Relaxed structures: Cmcm VB(010) on Cmcm V2B3(010)

1 cell of VB(010) on 1 of V2B3(010), with [100] along [001]; the film is strained by +2.2% and −2.1% in the plane and +0.2% along its normal. The learned potential PET-MAD placed the film on the substrate, for up to three pairs of terminations. DFT then relaxed up to 6 Å on each side of the interface, with the rest of the substrate held and the rest of the film rigid, and the same atoms of each slab alone.

The interface (18 B and 14 V atoms), relaxed in r2SCAN+rVV10:
32
Lattice="2.9681 0 0 0 3.0202 0 0 0 43.2" pbc="T T F"
V 0.743 1.508 7.41
B 2.229 3.015 7.921
B 0.743 3.02 8.89
V 2.226 1.511 9.797
B 0.742 3.019 10.623
B 2.226 0 11.48
V 0.742 1.51 12.341
B 2.226 0 13.204
B 0.742 0 14.145
V 2.226 1.51 14.807
V 0.742 0 16.452
B 2.226 1.51 17.114
B 0.742 1.51 18.054
V 2.226 0 18.917
B 0.742 1.51 19.773
B 2.226 1.511 20.633
V 0.742 0.001 21.486
B 2.226 1.511 22.354
B 0.742 1.511 23.283
V 2.226 0.001 23.951
V 0.742 1.512 25.587
B 2.227 0.002 26.265
B 2.227 1.512 27.27
V 0.742 0.002 27.951
V 2.227 1.512 29.582
B 0.743 0.002 30.269
B 0.742 1.512 31.274
V 2.227 0.003 31.946
V 0.743 1.511 33.579
B 2.226 0.001 34.267
B 2.227 1.509 35.277
V 0.743 0 35.843

The strained slab of Cmcm VB(010) alone (6 B and 6 V atoms), relaxed in r2SCAN+rVV10:
12
Lattice="2.9681 0 0 0 3.0202 0 0 0 24" pbc="T T F"
V 0.743 1.514 6.865
B 2.227 0.004 7.49
B 2.227 1.514 8.477
V 0.743 0.004 9.168
V 2.227 1.514 10.824
B 0.743 0.004 11.499
B 0.742 1.514 12.503
V 2.227 0.004 13.175
V 0.744 1.513 14.809
B 2.227 0.003 15.497
B 2.227 1.51 16.507
V 0.743 0.002 17.072
